Relaxed structures: Fm-3m TiN(100) on F-43m DyNiSb(100)

9 cells of TiN(100) on 4 of DyNiSb(100), with [01-1] along [01-1]; the film is strained by −0.9% and −0.9% in the plane and +0.5% along its normal. The learned potential PET-MAD placed the film on the substrate, for up to three pairs of terminations. DFT then relaxed up to 6 Å on each side of the interface, with the rest of the substrate held and the rest of the film rigid, and the same atoms of each slab alone.

The interface (28 Dy, 54 N, 28 Ni, 28 Sb and 54 Ti atoms), relaxed in r2SCAN+rVV10:
192
Lattice="0 8.9006 0 -8.9006 0 0 0 0 48" pbc="T T F"
Ni -6.674 0.003 7.089
Ni -2.224 4.453 7.089
Sb -6.678 2.218 8.237
Sb -2.228 2.236 8.239
Sb -6.679 6.686 8.239
Sb -2.227 6.668 8.237
Dy -4.367 0.003 8.28
Dy -0.086 0.004 8.28
Dy -8.818 4.453 8.28
Dy -4.537 4.454 8.28
Ni -4.45 2.228 9.854
Ni 0 2.228 9.854
Ni -4.451 6.678 9.854
Ni 0 6.678 9.854
Sb -4.445 0 11.419
Sb -0.01 0.001 11.42
Dy -6.676 2.219 11.418
Dy -2.227 2.232 11.419
Sb -8.895 4.45 11.419
Sb -4.461 4.451 11.42
Dy -6.677 6.683 11.419
Dy -2.225 6.669 11.418
Ni -6.675 0 12.991
Ni -2.225 0 12.991
Ni -6.675 4.45 12.991
Ni -2.225 4.45 12.991
Dy -4.45 0 14.565
Dy 0 0 14.565
Sb -6.675 2.225 14.565
Sb -2.225 2.225 14.565
Dy -4.45 4.45 14.565
Dy 0 4.45 14.565
Sb -6.675 6.675 14.565
Sb -2.225 6.675 14.565
Ni -4.45 2.225 16.138
Ni 0 2.225 16.138
Ni -4.45 6.675 16.138
Ni 0 6.675 16.138
Sb -4.45 0 17.712
Sb 0 0 17.712
Dy -6.675 2.225 17.712
Dy -2.225 2.225 17.712
Sb -4.45 4.45 17.712
Sb 0 4.45 17.712
Dy -6.675 6.675 17.712
Dy -2.225 6.675 17.712
Ni -6.675 0 19.285
Ni -2.225 0 19.285
Ni -6.675 4.45 19.285
Ni -2.225 4.45 19.285
Dy -4.45 0 20.858
Dy 0 0 20.858
Sb -6.675 2.225 20.858
Sb -2.225 2.225 20.858
Dy -4.45 4.45 20.858
Dy 0 4.45 20.858
Sb -6.675 6.675 20.858
Sb -2.225 6.675 20.858
Ni -4.45 2.225 22.432
Ni 0 2.225 22.432
Ni -4.45 6.675 22.432
Ni 0 6.675 22.432
Dy -2.22 2.208 23.943
Dy -2.231 6.692 23.943
Dy -6.684 2.201 24.026
Sb -4.458 4.443 23.976
Sb -8.894 4.457 23.975
Dy -6.667 6.699 24.026
Sb -4.456 0.013 24.089
Sb -8.895 8.887 24.089
Ni -2.226 4.45 25.454
Ni -2.226 0 25.58
Ni -6.676 4.45 25.554
Ni -6.676 0 25.73
Sb -2.18 2.208 26.995
Sb -2.272 6.692 26.995
Dy -4.457 4.133 27.064
Dy -8.895 4.766 27.063
Sb -6.854 2.204 27.211
Sb -6.498 6.696 27.211
Dy -4.348 0.062 27.442
Dy -0.104 8.837 27.442
Ni -0.259 2.643 28.494
Ni -4.194 6.258 28.494
N -3.751 0.045 30.031
N -0.703 8.856 30.031
N -6.677 0 30.232
Ti -2.235 1.5 30.172
N -3.722 2.998 30.182
N -0.731 5.903 30.182
Ti -2.219 7.402 30.172
Ti -5.207 1.559 30.331
N -0.732 2.949 30.273
N -6.658 2.986 30.335
Ti -2.227 4.451 30.259
N -6.696 5.915 30.335
N -3.721 5.952 30.273
Ti -8.147 7.343 30.331
Ti -8.068 1.452 30.35
Ti -8.123 4.439 30.364
Ti -5.231 4.462 30.364
Ti -5.286 7.449 30.35
Ti -3.69 0.004 32.308
N -8.165 1.472 32.344
N -5.182 1.486 32.334
N -2.228 1.472 32.271
Ti -0.761 2.942 32.349
N -8.168 4.445 32.349
N -5.186 4.456 32.349
N -2.227 4.451 32.281
Ti -3.693 5.959 32.35
N -8.172 7.416 32.334
N -5.189 7.429 32.344
N -2.226 7.43 32.271
Ti -0.764 8.897 32.308
Ti -6.677 0 32.407
Ti -6.677 2.962 32.439
Ti -3.682 2.965 32.368
Ti -6.678 5.939 32.44
Ti -0.772 5.936 32.368
Ti -8.155 1.481 34.447
Ti -5.184 1.491 34.447
Ti -2.232 1.485 34.442
Ti -2.227 4.451 34.45
Ti -8.169 7.41 34.447
Ti -5.199 7.421 34.447
Ti -2.22 7.417 34.442
N -6.677 0.001 34.494
N -3.703 -0.001 34.455
N -0.749 0.002 34.455
N -6.675 2.968 34.513
N -3.704 2.969 34.478
N -0.746 2.963 34.465
Ti -8.163 4.451 34.469
Ti -5.19 4.451 34.469
N -6.678 5.934 34.513
N -3.707 5.939 34.465
N -0.748 5.932 34.479
Ti -6.677 0.001 36.586
Ti -3.71 0.001 36.586
Ti -0.744 0.001 36.586
N -8.159 1.483 36.556
N -5.192 1.483 36.556
N -2.225 1.483 36.556
Ti -6.677 2.968 36.586
Ti -3.71 2.968 36.586
Ti -0.744 2.968 36.586
N -8.159 4.45 36.556
N -5.192 4.45 36.556
N -2.225 4.45 36.556
Ti -6.677 5.935 36.586
Ti -3.71 5.935 36.586
Ti -0.744 5.935 36.586
N -8.159 7.417 36.556
N -5.192 7.417 36.556
N -2.225 7.417 36.556
N -6.675 0 38.692
N -3.708 0 38.692
N -0.742 0 38.692
Ti -8.161 1.483 38.672
Ti -5.194 1.483 38.672
Ti -2.227 1.483 38.672
N -6.675 2.966 38.692
N -3.708 2.966 38.692
N -0.742 2.966 38.692
Ti -8.161 4.45 38.672
Ti -5.194 4.45 38.672
Ti -2.227 4.45 38.672
N -6.675 5.933 38.692
N -3.708 5.933 38.692
N -0.742 5.933 38.692
Ti -8.161 7.416 38.672
Ti -5.194 7.416 38.672
Ti -2.227 7.416 38.672
Ti -6.675 2.966 40.681
Ti -3.708 2.966 40.681
Ti -0.741 2.966 40.681
Ti -6.675 5.933 40.681
Ti -3.708 5.933 40.681
Ti -0.741 5.933 40.681
Ti -6.675 8.9 40.681
Ti -3.708 8.9 40.681
Ti -0.741 8.9 40.681
N -8.157 1.484 40.874
N -5.19 1.484 40.874
N -2.224 1.484 40.874
N -8.157 4.451 40.874
N -5.19 4.451 40.874
N -2.224 4.451 40.874
N -8.157 7.418 40.874
N -5.19 7.418 40.874
N -2.224 7.418 40.874

The strained slab of Fm-3m TiN(100) alone (54 N and 54 Ti atoms), relaxed in r2SCAN+rVV10:
108
Lattice="0 8.9006 0 -8.9006 0 0 0 0 24" pbc="T T F"
N -6.676 0.004 6.669
N -3.709 0.004 6.669
N -0.742 0.004 6.669
N -6.676 2.971 6.669
N -3.709 2.971 6.669
N -0.742 2.971 6.669
N -6.676 5.938 6.669
N -3.709 5.938 6.669
N -0.742 5.938 6.669
Ti -8.159 1.488 6.847
Ti -5.193 1.488 6.847
Ti -2.226 1.488 6.847
Ti -8.159 4.455 6.847
Ti -5.193 4.455 6.847
Ti -2.226 4.455 6.847
Ti -8.159 7.421 6.847
Ti -5.192 7.421 6.847
Ti -2.226 7.421 6.847
N -8.159 1.488 8.821
N -5.193 1.488 8.821
N -2.225 1.488 8.821
N -8.159 4.454 8.821
N -5.192 4.455 8.821
N -2.226 4.455 8.821
N -8.159 7.422 8.821
N -5.192 7.421 8.821
N -2.226 7.421 8.821
Ti -6.676 0.004 8.884
Ti -3.709 0.005 8.884
Ti -0.742 0.004 8.884
Ti -6.676 2.971 8.884
Ti -3.709 2.971 8.884
Ti -0.742 2.971 8.884
Ti -6.677 5.938 8.884
Ti -3.709 5.938 8.884
Ti -0.742 5.938 8.884
Ti -8.159 1.488 10.928
Ti -5.192 1.488 10.928
Ti -2.226 1.488 10.928
Ti -8.159 4.455 10.928
Ti -5.192 4.454 10.928
Ti -2.225 4.455 10.928
Ti -8.159 7.421 10.928
Ti -5.192 7.421 10.928
Ti -2.225 7.421 10.928
N -6.676 0.004 10.98
N -3.709 0.004 10.98
N -0.742 0.004 10.98
N -6.676 2.971 10.98
N -3.709 2.971 10.98
N -0.742 2.971 10.98
N -6.676 5.938 10.98
N -3.709 5.938 10.98
N -0.742 5.938 10.98
N -8.158 1.487 13.048
N -5.191 1.487 13.048
N -2.224 1.487 13.048
N -8.158 4.454 13.048
N -5.191 4.454 13.048
N -2.224 4.454 13.048
N -8.158 7.421 13.048
N -5.191 7.421 13.048
N -2.224 7.421 13.048
Ti -6.676 0.005 13.079
Ti -3.709 0.005 13.079
Ti -0.743 0.005 13.079
Ti -6.676 2.971 13.079
Ti -3.709 2.971 13.079
Ti -0.743 2.971 13.079
Ti -6.676 5.938 13.079
Ti -3.709 5.938 13.079
Ti -0.743 5.938 13.079
N -6.674 0.003 15.185
N -3.708 0.003 15.185
N -0.741 0.003 15.185
Ti -8.16 1.486 15.164
Ti -5.193 1.486 15.164
Ti -2.226 1.486 15.164
N -6.674 2.97 15.185
N -3.708 2.97 15.185
N -0.741 2.97 15.185
Ti -8.16 4.453 15.164
Ti -5.193 4.453 15.164
Ti -2.226 4.453 15.164
N -6.674 5.937 15.185
N -3.708 5.937 15.185
N -0.741 5.937 15.185
Ti -8.16 7.42 15.164
Ti -5.193 7.42 15.164
Ti -2.226 7.42 15.164
Ti -6.674 0.003 17.174
Ti -3.707 0.003 17.174
Ti -0.74 0.003 17.174
Ti -6.674 2.969 17.174
Ti -3.707 2.969 17.174
Ti -0.74 2.969 17.174
Ti -6.674 5.936 17.174
Ti -3.707 5.936 17.174
Ti -0.74 5.936 17.174
N -8.156 1.488 17.366
N -5.189 1.488 17.366
N -2.223 1.488 17.366
N -8.156 4.455 17.366
N -5.189 4.455 17.366
N -2.223 4.455 17.366
N -8.156 7.422 17.366
N -5.189 7.422 17.366
N -2.223 7.422 17.366
